Hexagonal Cs2Mg3N2Se from first principles

Cs2Mg3N2Se was modelled from Cs2Zn3N2S (P6/mmm; itself a randomly generated crystal) by replacing S by Se, then replacing Zn by Mg.

How was it computed?
PBE: plane-wave DFT (Quantum ESPRESSO), gave the structure
HSE06@PBE: hybrid DFT (GPAW), at the PBE geometry
MACE-MPA-0: machine-learned potential, relaxed for itself
LDA: plane-wave DFT (VASP), at the PBE geometry

Computing times, on virtual CPUs of a shared server
Method | k-points | One run
PBE (Quantum ESPRESSO) | 7×7×5 | 1.8 min on 6 CPUs
LDA (VASP) | 7×7×5 | not given
HSE06@PBE (GPAW) | 4×4×3 | not given
MACE-MPA-0 | n/a | under 1 s on 1 CPU
One run is the wall time to compute the 8-atom cell from scratch, at fixed geometry with those k-points, plus any analysis of its bands, orbitals and charges, which differs between methods.

A machine-learned potential finds that this structure, once disturbed, distorts and gains at least 179 meV per atom.

What does the calculation predict?
Property | Method and value
Band gap (eV) | PBE gives 0.26, HSE06@PBE gives 0.90, LDA gives 0.18
Formation energy (eV/atom) | PBE gives −0.314, MACE-MPA-0 gives −0.229
Volume per atom (Å³) | PBE gives 33.43, MACE-MPA-0 gives 34.14
Bulk modulus (GPa) | MACE-MPA-0 gives 23

The PBE gap is so narrow that the bands may be crossed or inverted. Local-orbital PBE in the program SIESTA disagrees on the formation energy, giving −0.448 eV/atom.

What is known of its stability?
At 0 K, MACE-MPA-0 finds it unstable, with imaginary vibration at the zone centre (down to 175i cm⁻¹).

Where are the atoms?
data_Cs2Mg3N2Se
_symmetry_space_group_name_H-M 'P6/mmm'
_symmetry_Int_Tables_number 191
_cell_length_a 6.63
_cell_length_b 6.63
_cell_length_c 7.024
_cell_angle_alpha 90
_cell_angle_beta 90
_cell_angle_gamma 120
loop_
_atom_site_label
_atom_site_fract_x
_atom_site_fract_y
_atom_site_fract_z
N1 0.3333 0.6667 0
Se1 0 0 0.5
Mg1 0 0.5 0
Cs1 0.3333 0.6667 0.5